Relaxed point defects in HfW7 (C2/m)

Each is one defect in a periodic cell, named by the atoms that it adds and removes. Nearby atoms may have rearranged, and its site needn't be the most stable one. Unless it was free, the lattice is the bulk crystal's, which may come from another functional.

Cu in place of one Hf atom (CuHf5W42), relaxed in r2SCAN:
48
Lattice="-8.3184 -4.5187 0.0139 -7.396 4.5187 -5.21 0.9224 -9.0374 -5.224" pbc="T T T"
W -12.976 -6.841 -9.118
W -7.39 -6.76 -9.146
W -10.177 -6.736 -9.115
W -13.864 -4.532 -7.852
W -8.285 -4.518 -7.883
W -8.315 -9.051 -7.772
W -11.089 -9.045 -7.841
W -11.091 -4.527 -7.794
W -5.567 -4.52 -7.831
W -9.2 -11.359 -6.504
W -12.002 -6.829 -6.518
W -6.451 -6.808 -6.532
W -9.216 -6.745 -6.529
W -3.68 -6.736 -6.525
W -9.221 -2.289 -6.53
W -14.784 -2.245 -6.481
W -12.002 -2.204 -6.517
W -6.451 -2.222 -6.533
W -7.392 -9.048 -5.207
Hf -4.634 -9.05 -5.224
W -1.801 -9.036 -5.225
Hf -12.939 -4.502 -5.213
W -10.162 -4.514 -5.229
Hf -7.391 -4.516 -5.208
W -4.62 -4.517 -5.187
Hf -1.842 -4.53 -5.204
Cu -15.709 0.002 -5.195
W -12.98 0.005 -5.192
Hf -10.147 0.018 -5.192
W -7.39 0.016 -5.209
W -8.331 -6.809 -3.883
W -2.779 -6.828 -3.899
W 0.003 -6.787 -3.935
W -5.56 -6.742 -3.886
W -11.102 -2.296 -3.892
W -5.566 -2.286 -3.887
W -8.33 -2.224 -3.884
W -2.779 -2.202 -3.898
W -5.581 2.327 -3.912
W -9.215 -4.512 -2.586
W -3.691 -4.504 -2.622
W -0.918 -4.5 -2.564
W -6.467 0.019 -2.644
W -3.693 0.013 -2.575
W -6.497 -4.514 -2.533
W -7.392 -2.271 -1.27
W -4.605 -2.295 -1.301
W -1.805 -2.19 -1.298

Cu in place of one W atom (CuHf6W41), relaxed in r2SCAN:
48
Lattice="-8.3184 -4.5187 0.0139 -7.396 4.5187 -5.21 0.9224 -9.0374 -5.224" pbc="T T T"
W -12.962 -6.838 -9.103
W -7.415 -6.825 -9.113
Cu -10.228 -6.686 -9.104
W -8.341 -4.55 -7.867
W -11.086 -9.037 -7.849
W -8.326 -9.031 -7.775
W -13.86 -4.519 -7.842
W -11.098 -4.504 -7.761
W -5.551 -4.524 -7.79
W -11.981 -6.811 -6.559
W -9.224 -11.334 -6.526
W -6.451 -6.83 -6.523
W -3.683 -6.757 -6.523
W -9.227 -6.742 -6.538
W -14.768 -2.297 -6.513
W -9.232 -2.291 -6.517
W -11.994 -2.207 -6.51
W -6.465 -2.227 -6.534
Hf -4.599 -9.07 -5.197
Hf -10.172 -9.034 -5.209
W -7.387 -9.045 -5.204
W -1.841 -9.046 -5.225
Hf -12.942 -4.521 -5.207
W -10.168 -4.518 -5.213
Hf -7.401 -4.529 -5.223
W -4.623 -4.521 -5.219
W -12.947 0.015 -5.191
W -7.406 0.006 -5.206
Hf -10.189 0.062 -5.17
Hf -7.395 4.517 -5.208
W -8.336 -6.82 -3.886
W -2.786 -6.822 -3.904
W -5.557 -6.748 -3.899
W -0.024 -6.744 -3.905
W -11.107 -2.288 -3.887
W -5.559 -2.303 -3.919
W -8.34 -2.213 -3.904
W -2.785 -2.218 -3.907
W -5.56 2.296 -3.894
W -9.24 -4.519 -2.634
W -6.478 -4.517 -2.571
W -3.694 -4.514 -2.632
W -0.928 -4.518 -2.569
W -6.463 -0.009 -2.626
W -3.699 -0.003 -2.573
W -4.602 -2.315 -1.32
W -7.376 -2.222 -1.311
W -1.836 -2.206 -1.307
